Relaxed crystal structures

WTe2Cl6 (P-1), relaxed in r2SCAN+U+rVV10:
{"group": "P-1", "cell": {"a": 6.294, "b": 7.562, "c": 10.991, "alpha": 101.38, "beta": 102.79, "gamma": 90.57}, "sites": [["W", "2i", 0.2132, 0.1719, 0.3088], ["Te", "2i", 0.2578, 0.6512, 0.007], ["Te", "2i", 0.3787, 0.4055, 0.8242], ["Cl", "2i", 0.0856, 0.463, 0.2872], ["Cl", "2i", 0.138, 0.9562, 0.7844], ["Cl", "2i", 0.1272, 0.2073, 0.5048], ["Cl", "2i", 0.2797, 0.1333, 0.1022], ["Cl", "2i", 0.3428, 0.8843, 0.3249], ["Cl", "2i", 0.443, 0.6936, 0.6075]]}

WTcCl6 (C2), relaxed in r2SCAN+U+rVV10:
{"group": "C2", "cell": {"a": 6.116, "b": 10.323, "c": 5.86, "beta": 90.81}, "sites": [["Tc", "2a", 0, 0, 0], ["W", "2a", 0, 0.3231, 0], ["Cl", "4c", 0.1762, 0.4936, 0.2326], ["Cl", "4c", 0.1667, 0.8338, 0.2319], ["Cl", "4c", 0.1636, 0.158, 0.2492]]}

WICl2 (Cmcm), relaxed in r2SCAN+U+rVV10:
{"group": "Cmcm", "cell": {"a": 12.456, "b": 6.313, "c": 12.042}, "sites": [["W", "8f", 0, 0.32, 0.1196], ["Cl", "4a", 0, 0, 0], ["Cl", "8e", 0.1353, 0.5, 0], ["Cl", "4c", 0, 0.6199, 0.25], ["I", "8g", 0.1601, 0.1355, 0.25]]}

GaWCl6 (P21/m), relaxed in r2SCAN+U+rVV10:
{"group": "P2_1/m", "cell": {"a": 6.965, "b": 6.99, "c": 10.542, "beta": 120.11}, "sites": [["W", "2a", 0, 0, 0], ["Ga", "2e", 0.0184, 0.25, 0.3505], ["Cl", "2e", 0.2825, 0.25, 0.126], ["Cl", "2e", 0.7217, 0.25, 0.8631], ["Cl", "4f", -0.1143, 1.0003, 0.1886], ["Cl", "2e", 0.3668, 0.25, 0.483], ["Cl", "2e", 0.8231, 0.25, 0.4535]]}

BeWCl5 (C2/m), relaxed in r2SCAN+U+rVV10:
{"group": "C2/m", "cell": {"a": 18.092, "b": 6.999, "c": 6.434, "beta": 112.65}, "sites": [["W", "4e", 0.25, 0.25, 0], ["Be", "4i", 0.0787, 0, 0.0788], ["Cl", "4i", 0.003, 0, 0.2431], ["Cl", "8j", 0.1461, 0.2399, 0.162], ["Cl", "4i", 0.3268, 0, 0.2679], ["Cl", "4i", 0.1832, 0, 0.721]]}

GaWCl6 (Pm), relaxed in r2SCAN+D4:
{"group": "Pm", "cell": {"a": 7.074, "b": 6.496, "c": 9.463, "beta": 100.98}, "sites": [["Ga", "1a", 0, 0, 0], ["Ga", "1b", 0.3493, 0.5, 0.2971], ["W", "2c", 0.6651, 0.2049, 0.6439], ["Cl", "1a", 0.2963, 0, 0.0977], ["Cl", "1a", 0.4958, 0, 0.7867], ["Cl", "1a", 0.7879, 0, 0.1287], ["Cl", "1a", 0.8282, 0, 0.4968], ["Cl", "1b", 0.0528, 0.5, 0.1968], ["Cl", "1b", 0.5321, 0.5, 0.7649], ["Cl", "1b", 0.5608, 0.5, 0.1678], ["Cl", "1b", 0.8018, 0.5, 0.5268], ["Cl", "2c", 0.3715, 0.2361, 0.459], ["Cl", "2c", 0.9566, 0.2499, 0.8279]]}
